Crystal record: Ag6TeO6 (R-3)

The starting structure is a guess, made by putting other elements into another crystal's structure, and relaxing or resizing it with learned potentials.

Method
PBEsol: plane-wave DFT (our DFT code), gave the structure
HSE06: hybrid DFT (VASP), at the PBEsol geometry
MACE-MPA-0: machine-learned potential, relaxed for itself
r2SCAN: meta-GGA DFT (VASP), at the PBEsol geometry

Computing times, on virtual CPUs of a shared AMD EPYC server
Method | k-points | One run
PBEsol (our DFT code) | 5×5×5 | 39 s on 1 CPU
r2SCAN (VASP) | 5×5×5 | not given
HSE03 (VASP) | 3×3×3 | not given
HSE06 (VASP) | 3×3×3 | not given
MACE-MPA-0 | n/a | under 1 s on 1 CPU
One run is the wall time to compute the 13-atom cell from scratch, at fixed geometry with those k-points, plus any analysis of its bands, orbitals and charges, which differs between methods.

Spin-orbit coupling is left out of the properties listed below, though the crystal holds Te.

Structure
{"space_group": "R-3 (No. 148, hexagonal axes)", "abc_angstrom": [10.273, 10.273, 6.011], "angles": [90, 90, 120], "sites": [["O", "18f", 0.0862, 0.1774, 0.1958], ["Ag", "18f", 0.1402, 0.3859, 0.041], ["Te", "3a", 0, 0, 0]]}

Te has 6 O at 1.97 Å.

Stability
At 0 K, PBEsol finds no imaginary vibration at the zone centre.

Properties
Property | Method and value
Band gap (eV) | PBEsol gives 0.12, HSE06 gives 1.19, r2SCAN gives 0.38
Formation energy (eV/atom) | PBEsol gives −0.373, MACE-MPA-0 gives −0.512
Volume per atom (Å³) | PBEsol gives 14.09, MACE-MPA-0 gives 15.34
Bulk modulus (GPa) | PBEsol gives 69, MACE-MPA-0 gives 51
Harmonic-mean electron mass (m_e) | r2SCAN gives 0.561
Harmonic-mean hole mass (m_e) | r2SCAN gives 1.39
Shear modulus (GPa) | PBEsol gives 17, MACE-MPA-0 gives 14
Debye temperature from elasticity (K) | PBEsol gives 204, MACE-MPA-0 gives 187
Highest TO phonon at Γ (cm⁻¹) | PBEsol gives 595, MACE-MPA-0 gives 542